TaNbCuAl3 (R3m)

TaNbCuAl3 was derived from Nb2CuAl3 (R-3m; itself a constructed crystal) by replacing 50% of the Nb by Ti in an ordered pattern, then replacing Ti by Ta.

The geometry is from r2SCAN (our DFT code, 500 eV cutoff) under symmetry constraints. Values from PBEsol (our DFT code) and the machine-learned potential PET-OMAD-S follow a separate relaxation.

Computing times, on virtual CPUs of a shared AMD EPYC server
Method | k-points | One run
r2SCAN (our DFT code) | 10×10×10 | 94 s on 1 CPU
PBEsol (our DFT code) | 10×10×10 | 62 s on 1 CPU
LAK (VASP) | 10×10×10 | not given
MN15-L (VASP) | 10×10×10 | not given
HSE06 (our DFT code) | 10×10×10 | 82 s on 8 CPUs
PET-OMAD-S | n/a | under 1 s on 1 CPU
One run is the wall time to compute the 6-atom cell from scratch, at fixed geometry with those k-points, plus any analysis of its bands, orbitals and charges, which differs between methods.

The crystal is trigonal (R3m). Its primitive cell in POSCAR format:
TaNbCuAl3
1.0
2.5556 1.4755 3.9672
-2.5556 1.4755 3.9672
0 -2.951 3.9672
Al Cu Ta Nb
3 1 1 1
Direct
0.0001 0.0001 0.4999
0.4999 0.0001 0.0001
0.0001 0.4999 0.0001
0.0001 0.0001 0.0001
0.3781 0.3781 0.3781
0.6217 0.6217 0.6217

Formation energy (eV/atom): r2SCAN gives −0.460, PBEsol gives −0.388, PET-OMAD-S gives −0.369
Volume per atom (Å³): r2SCAN gives 14.96, PBEsol gives 14.80, PET-OMAD-S gives 14.80
Bulk modulus (GPa): PBEsol gives 167, PET-OMAD-S gives 147
Shear modulus (GPa): PBEsol gives 125, PET-OMAD-S gives 100
Debye temperature from elasticity (K): PBEsol gives 534, PET-OMAD-S gives 481
Highest TO phonon at Γ (cm⁻¹): r2SCAN gives 550, PBEsol gives 547, PET-OMAD-S gives 529

It has no band gap in r2SCAN. It has none in HSE06 either.

At 0 K, r2SCAN finds no imaginary vibration at the zone centre.